Relaxed crystal structures

KSc(SO4)2 (P-3m1), relaxed in HSE06:
{"group": "P-3m1", "cell": {"a": 5.24, "c": 7.877}, "sites": [["K", "1a", 0, 0, 0], ["Sc", "1b", 0, 0, 0.5], ["S", "2d", "1/3", "2/3", 0.2742], ["O", "2d", "1/3", "2/3", 0.0914], ["O", "6i", 0.181, 0.819, 0.3401]]}

KAl(SO4)2 (P-3), relaxed in HSE06:
{"group": "P-3", "cell": {"a": 4.755, "c": 8.176}, "sites": [["K", "1a", 0, 0, 0], ["Al", "1b", 0, 0, 0.5], ["S", "2d", "1/3", "2/3", 0.3022], ["O", "2d", "1/3", "2/3", 0.1255], ["O", "6g", 0.2735, 0.3492, 0.3632]]}

KGa(SO4)2 (P-3), relaxed in HSE06:
{"group": "P-3", "cell": {"a": 4.78, "c": 8.267}, "sites": [["K", "1a", 0, 0, 0], ["Ga", "1b", 0, 0, 0.5], ["S", "2d", "1/3", "2/3", 0.2976], ["O", "2d", "1/3", "2/3", 0.1228], ["O", "6g", 0.2891, 0.3555, 0.3578]]}

KY(SO4)2 (C2/m), relaxed in HSE06:
{"group": "C2/m", "cell": {"a": 8.894, "b": 5.457, "c": 8.233, "beta": 91.61}, "sites": [["K", "2c", 0, 0, 0.5], ["Y", "2a", 0, 0, 0], ["S", "4i", 0.3573, 0, 0.2219], ["O", "4i", 0.2332, 0, 0.0986], ["O", "4i", 0.3038, 0, 0.3854], ["O", "8j", 0.4511, 0.2201, 0.1928]]}

KBS2O8 (C2), relaxed in HSE06:
{"group": "C2", "cell": {"a": 6.3, "b": 6.621, "c": 8.396, "beta": 96.68}, "sites": [["K", "2b", 0, 0.407, 0.5], ["B", "2a", 0, 0.023, 0], ["S", "4c", 0.2457, 0.3004, 0.1807], ["O", "4c", 0.1913, 0.144, 0.0484], ["O", "4c", 0.9522, 0.8949, 0.1355], ["O", "4c", 0.0795, 0.4457, 0.1808], ["O", "4c", 0.3006, 0.2027, 0.3327]]}

KAl(SO4)2 (C2/m), relaxed in HSE06:
{"group": "C2/m", "cell": {"a": 8.099, "b": 5.013, "c": 7.955, "beta": 94.15}, "sites": [["K", "2c", 0, 0, 0.5], ["Al", "2a", 0, 0, 0], ["S", "4i", 0.3637, 0, 0.1935], ["O", "4i", 0.2245, 0, 0.0652], ["O", "4i", 0.3141, 0, 0.3638], ["O", "8j", 0.4667, 0.239, 0.1672]]}

KLi(ClO4)2 (P-3), relaxed in HSE06:
{"group": "P-3", "cell": {"a": 5.059, "c": 7.849}, "sites": [["K", "1a", 0, 0, 0], ["Li", "1b", 0, 0, 0.5], ["Cl", "2d", "1/3", "2/3", 0.2742], ["O", "2d", "1/3", "2/3", 0.0904], ["O", "6g", 0.2706, 0.3723, 0.3325]]}

KAl(SO4)2 (R-3), relaxed in HSE06:
{"group": "R-3", "cell": {"a": 4.727, "c": 24.713}, "sites": [["K", "3b", 0, 0, 0.5], ["Al", "3a", 0, 0, 0], ["S", "6c", 0, 0, 0.2681], ["O", "6c", 0, 0, 0.2096], ["O", "18f", 0.2819, 0.3505, 0.955]]}

KBS2O8 (P1), relaxed in HSE06:
{"group": "P1", "cell": {"a": 4.595, "b": 4.503, "c": 8.184, "alpha": 105.25, "beta": 89.87, "gamma": 92.99}, "sites": [["K", "1a", 0.546, 0.173, 0.442], ["B", "1a", 1.0805, -0.0148, -0.0022], ["S", "1a", 1.033, 0.5711, 0.1944], ["S", "1a", 0.5807, 0.9483, 0.8089], ["O", "1a", 0.1431, 0.3202, 0.0473], ["O", "1a", 0.7764, 0.8959, 0.9497], ["O", "1a", 0.1393, 0.8688, 0.1489], ["O", "1a", 0.2762, 0.8497, 0.8604], ["O", "1a", 0.7231, 0.5492, 0.2026], ["O", "1a", 0.5972, 0.2641, 0.8089], ["O", "1a", 0.1814, 0.5771, 0.3491], ["O", "1a", 0.6414, 0.7387, 0.6498]]}

KAl(SO4)2 (P-3m1), relaxed in HSE06:
{"group": "P-3m1", "cell": {"a": 4.976, "c": 7.861}, "sites": [["K", "1a", 0, 0, 0], ["Al", "1b", 0, 0, 0.5], ["S", "2d", "1/3", "2/3", 0.293], ["O", "2d", "1/3", "2/3", 0.1097], ["O", "6i", 0.1729, 0.8271, 0.3562]]}
